Relaxed surfaces of SrGe4Ni4K2 (I4/mmm)

Miller indices refer to the conventional cell with roughly a = 4.2 Å, c = 26.4 Å. A slab's termination, or an adsorbate's site, needn't be the most stable one. Unless it was free, the lattice is the bulk crystal's, which may come from another functional.

A (001) slab (4 Ge, 2 K, 4 Ni and 1 Sr atoms), relaxed in r2SCAN+rVV10:
11
Lattice="4.1278 0 0 0 4.1278 0 0 0 26.2207" pbc="T T F"
K 0 0 7.7
Ge 2.064 2.064 9.372
Ni 2.064 0 10.483
Ni 0 2.064 10.483
Ge 0 0 11.553
Sr 2.064 2.064 13.11
Ge 0 0 14.668
Ni 2.064 0 15.737
Ni 0 2.064 15.737
Ge 2.064 2.064 16.849
K 0 0 18.521

A (101) slab (12 Ge, 6 K, 12 Ni and 3 Sr atoms), relaxed in r2SCAN+rVV10 with the first 11 atoms held:
33
Lattice="4.1278 0 0 -2.0639 13.4966 0 0 0 27.1488" pbc="T T F"
K 0 7.282 11.859
Ni 2.064 9.955 12.273
Ge 0 11.013 12.437
Ge 2.064 0.59 12.912
Ni 0 1.648 13.076
K 2.064 4.321 13.489
Ge 2.064 8.514 14.138
Ni 0 9.639 14.312
Sr 2.064 12.234 14.714
Ni 2.064 1.333 15.116
Ge 0 2.457 15.29
K 0 8.83 7.259
Ge 0 11.934 8.353
Ni 2.064 10.947 8.599
K 2.064 4.37 8.673
Ge 2.064 1.045 8.767
Ni 0 1.9 9.315
Ge 2.064 9.212 10.064
Ni 0 10.362 10.178
Sr 2.064 12.875 10.737
Ni 2.064 1.959 10.997
Ge 0 3.105 11.239
K 0 6.674 16.136
Ni 2.064 9.395 16.379
Ge 0 10.539 16.42
Ge 0 13.286 16.826
Ni 0 0.884 17.161
K 2.064 3.516 18.061
Ni 0 9.051 18.094
Ge 2.064 8.233 18.465
Ni 2.064 0.539 18.918
Sr 2.064 11.459 18.942
Ge 0 1.115 19.534

A (100) slab (20 Ge, 10 K, 20 Ni and 5 Sr atoms), relaxed in r2SCAN+rVV10 with the first 11 atoms held:
55
Lattice="4.1278 0 0 0 26.6758 0 0 0 23.8155" pbc="T T F"
Ge 2.064 1.555 11.908
Ni 0 2.626 11.908
K 2.064 5.33 11.908
Ge 2.064 9.574 11.908
Ni 0 10.712 11.908
Sr 2.064 13.338 11.908
Ni 0 15.964 11.908
Ge 2.064 17.102 11.908
K 2.064 21.345 11.908
Ni 0 24.05 11.908
Ge 2.064 25.121 11.908
K 2.064 4.528 7.109
K 2.064 22.147 7.109
Ge 2.064 10.056 7.562
Sr 2.064 13.338 7.641
Ge 2.064 16.62 7.562
Ge 2.064 1.323 7.751
Ge 2.064 25.353 7.751
Ni 0 10.782 8.059
Ni 0 15.893 8.059
Ni 0 2.268 8.156
Ni 0 24.408 8.156
K 0 8.053 9.566
K 0 18.623 9.566
Ni 2.064 2.602 9.799
Ni 2.064 10.795 9.829
Ni 2.064 15.881 9.829
Ni 2.064 24.074 9.799
Sr 0 0 9.926
Ge 0 3.787 9.852
Ge 0 22.888 9.852
Ge 0 11.948 9.959
Ge 0 14.728 9.959
Sr 0 0 13.889
Ge 0 11.948 13.857
Ge 0 14.728 13.857
Ni 2.064 2.602 14.017
Ge 0 3.787 13.964
Ni 2.064 10.795 13.986
Ni 2.064 15.881 13.986
Ge 0 22.888 13.964
Ni 2.064 24.074 14.017
K 0 8.053 14.25
K 0 18.623 14.25
Ni 0 2.268 15.66
Ni 0 24.408 15.66
Ni 0 10.782 15.756
Ni 0 15.893 15.756
Ge 2.064 1.323 16.065
Ge 2.064 25.353 16.065
Sr 2.064 13.338 16.174
Ge 2.064 10.056 16.254
Ge 2.064 16.62 16.254
K 2.064 4.528 16.706
K 2.064 22.147 16.706

A (116) slab (20 Ge, 10 K, 20 Ni and 5 Sr atoms), relaxed in r2SCAN+rVV10 with the first 17 atoms held:
55
Lattice="5.8375 0 0 0 15.9553 0 0 0 27.0266" pbc="T T F"
Ge 2.919 4.799 11.448
K 0 15.606 11.559
Ge 2.919 10.848 11.927
Ge 0 6.646 12.66
K 2.919 1.888 13.028
Ge 0 12.695 13.139
Ni 1.459 4.95 13.292
Ni 4.378 4.95 13.292
Sr 2.919 7.946 13.513
Ni 1.459 10.942 13.735
Ni 4.378 10.942 13.735
Ge 0 3.198 13.887
K 2.919 14.004 13.999
Ge 0 9.246 14.367
Ge 2.919 5.044 15.1
K 0 0.287 15.468
Ge 2.919 11.093 15.579
K 2.919 15.75 6.867
K 2.919 5.828 7.738
Ge 0 10.08 7.869
Ge 0 15.707 8.244
Sr 2.919 11.335 8.505
Ni 1.272 8.387 8.755
Ni 4.565 8.387 8.755
Ni 1.263 14.067 9.148
Ni 4.575 14.067 9.148
Ge 0 6.545 9.173
Ge 0 12.193 9.482
K 0 3.44 10.33
Ge 2.919 8.437 10.341
Ge 2.919 14.322 10.684
Ni 1.548 6.603 10.91
Ni 4.289 6.603 10.91
Sr 0 9.568 11.212
Ni 1.453 12.52 11.315
Ni 4.384 12.52 11.315
Ni 1.453 3.373 15.712
Ni 4.384 3.373 15.712
Sr 0 6.324 15.814
Ni 1.548 9.29 16.116
Ni 4.289 9.29 16.116
Ge 2.919 1.57 16.342
Ge 2.919 7.455 16.685
K 0 12.452 16.697
Ge 0 3.699 17.544
Ni 1.263 1.826 17.879
Ni 4.575 1.826 17.879
Ge 0 9.347 17.853
Ni 1.272 7.505 18.271
Ni 4.565 7.505 18.271
Sr 2.919 4.557 18.521
Ge 0 0.186 18.782
Ge 0 5.812 19.158
K 2.919 10.064 19.289
K 2.919 0.142 20.159

A (118) slab (20 Ge, 10 K, 20 Ni and 5 Sr atoms), relaxed in r2SCAN+rVV10 with the first 21 atoms held:
55
Lattice="5.8375 0 0 2.9188 17.7259 0 0 0 26.9741" pbc="T T F"
Ge 5.838 14.791 11.574
Ni 4.378 12.973 11.922
Ni 7.297 12.973 11.922
K 5.838 2.18 12.172
Ge 5.838 11.206 12.315
Ge 2.919 6.944 12.463
K 2.919 15.969 12.605
Ni 1.459 5.176 12.855
Ni 4.378 5.176 12.855
Ge 2.919 3.359 13.204
Sr 5.838 8.114 13.487
Ge 2.919 12.868 13.77
Ni 4.378 11.051 14.119
Ni 7.297 11.051 14.119
K 2.919 0.258 14.369
Ge 2.919 9.284 14.511
Ge 5.838 5.021 14.659
K 5.838 14.047 14.802
Ni 1.459 3.254 15.052
Ni 4.378 3.254 15.052
Ge 5.838 1.436 15.4
K 5.838 6.896 7.461
K 5.838 16.715 7.929
Ge 2.919 11.028 8.188
Ni 1.654 9.226 8.841
Ni 4.184 9.226 8.841
Ge 2.919 7.332 8.993
Sr 5.838 12.175 8.993
Ge 2.919 16.561 9.338
K 2.919 4.111 9.878
Ni 4.184 14.808 10.003
Ni 7.491 14.808 10.003
Ge 2.919 12.905 10.069
Ge 5.838 9.062 10.412
Ni 1.369 7.166 10.72
Ni 4.469 7.166 10.72
Ge 5.838 5.306 11.031
Sr 2.919 10.053 11.432
Sr 2.919 6.174 15.542
Ge 5.838 10.921 15.943
Ni 4.469 9.061 16.254
Ni 7.206 9.061 16.254
Ge 5.838 7.165 16.562
Ge 2.919 3.322 16.905
Ni 1.653 1.42 16.971
Ni 4.184 1.42 16.971
K 2.919 12.116 17.096
Ge 5.838 17.392 17.636
Sr 5.838 4.052 17.981
Ge 2.919 8.895 17.982
Ni 1.654 7.002 18.133
Ni 4.184 7.002 18.133
Ge 2.919 5.2 18.786
K 2.919 17.238 19.045
K 5.838 9.331 19.513

A (103) slab (12 Ge, 6 K, 12 Ni and 3 Sr atoms), relaxed in r2SCAN+rVV10 with the first 14 atoms held:
33
Lattice="4.1278 0 0 -2.0639 14.7049 0 0 0 28.7494" pbc="T T F"
K 2.064 2.228 12.269
Ni 2.064 7.978 12.663
Ni 0 13.611 13.002
Ge 0 8.949 13.114
Ge 2.064 14.643 13.481
Ge 2.064 6.077 14.055
Ge 0 11.77 14.423
Ni 0 7.109 14.535
Ni 2.064 12.742 14.874
K 0 3.787 15.268
Sr 2.064 9.491 15.64
K 2.064 0.49 16.013
Ni 2.064 6.24 16.407
Ni 0 11.873 16.746
K 0 8.478 7.58
Ni 2.064 10.137 9.379
Ge 0 11.154 9.422
Ge 2.064 8.084 10.341
Ge 0 13.532 10.565
Ni 0 9.131 10.739
K 0 5.716 11.319
Ni 2.064 14.156 11.3
Sr 2.064 11.293 12.004
Ge 0 7.349 16.803
Ge 2.064 12.74 17.262
Ni 0 5.416 17.942
Ge 2.064 4.513 18.049
Ge 0 9.89 17.986
Ni 2.064 10.772 18.665
Sr 2.064 7.51 19.443
K 0 13.107 20.028
Ni 0 9.988 20.221
Ge 2.064 10.343 20.994

A (301) slab (32 Ge, 16 K, 32 Ni and 8 Sr atoms), relaxed in r2SCAN+rVV10 with the first 33 atoms held:
88
Lattice="4.1278 0 0 -2.0639 40.0668 0 0 0 26.3342" pbc="T T F"
K 0 7.784 11.135
Ni 2.064 10.485 11.274
Ge 0 11.555 11.329
Ge 0 14.661 11.489
Ni 2.064 15.73 11.544
K 0 18.431 11.684
Ge 0 22.669 11.902
Ni 2.064 23.805 11.961
Sr 0 26.428 12.096
Ni 2.064 29.05 12.231
Ge 0 30.187 12.29
K 0 34.425 12.509
Ni 2.064 37.125 12.648
Ge 0 38.195 12.703
Ge 2.064 1.234 12.863
Ni 0 2.304 12.919
K 2.064 5.004 13.058
Ge 2.064 9.242 13.276
Ni 0 10.379 13.335
Sr 2.064 13.001 13.47
Ni 0 15.624 13.606
Ge 2.064 16.76 13.664
K 2.064 20.998 13.883
Ni 0 23.699 14.022
Ge 2.064 24.768 14.077
Ge 2.064 27.874 14.237
Ni 0 28.944 14.293
K 2.064 31.645 14.432
Ge 2.064 35.882 14.65
Ni 0 37.019 14.709
Sr 2.064 39.642 14.844
Ni 2.064 2.197 14.98
Ge 0 3.334 15.038
Ge 0 23.524 7.555
Sr 0 26.721 7.823
K 0 35.48 7.752
Ge 0 29.96 7.924
Ni 2.064 24.161 8.11
K 2.064 4.508 8.263
Ni 2.064 29.214 8.391
Ge 0 38.646 8.577
Ge 2.064 1.232 8.712
Ge 2.064 9.813 8.942
Ni 2.064 37.677 8.929
Ni 0 2.152 9.167
Sr 2.064 13.24 9.274
Ge 2.064 16.712 9.328
K 2.064 21.266 9.253
Ni 0 10.502 9.403
Ni 0 15.947 9.704
Ni 0 24.027 9.883
K 2.064 31.847 10.025
Ge 2.064 25.157 10.101
Ni 0 29.081 10.144
Ge 2.064 27.937 10.228
Ge 2.064 36.06 10.535
Ni 0 37.254 10.547
Ni 2.064 2.4 10.821
Sr 2.064 39.852 10.814
Ge 0 3.586 10.935
Ge 0 11.521 15.341
Ni 2.064 10.365 15.414
Ge 0 14.281 15.483
K 0 7.61 15.56
Ni 2.064 15.425 15.673
Ge 0 22.426 16.008
K 0 18.161 16.101
Ni 2.064 23.6 16.124
Sr 0 26.203 16.113
Ni 2.064 28.755 16.418
Ge 0 29.908 16.413
Ni 2.064 37.271 16.434
Ni 0 1.763 16.667
Ge 0 38.176 16.868
Ge 2.064 0.811 17.003
Ni 0 10.267 17.185
K 0 34.886 17.334
Ni 0 15.346 17.442
Ge 2.064 9.51 17.644
Sr 2.064 12.784 17.74
K 2.064 3.977 17.803
Ni 0 23.84 17.786
Ge 2.064 16.052 17.976
Ni 0 28.337 18.05
Ge 2.064 24.754 18.242
Ge 2.064 27.381 18.397
K 2.064 21.524 18.707
K 2.064 30.581 19.17
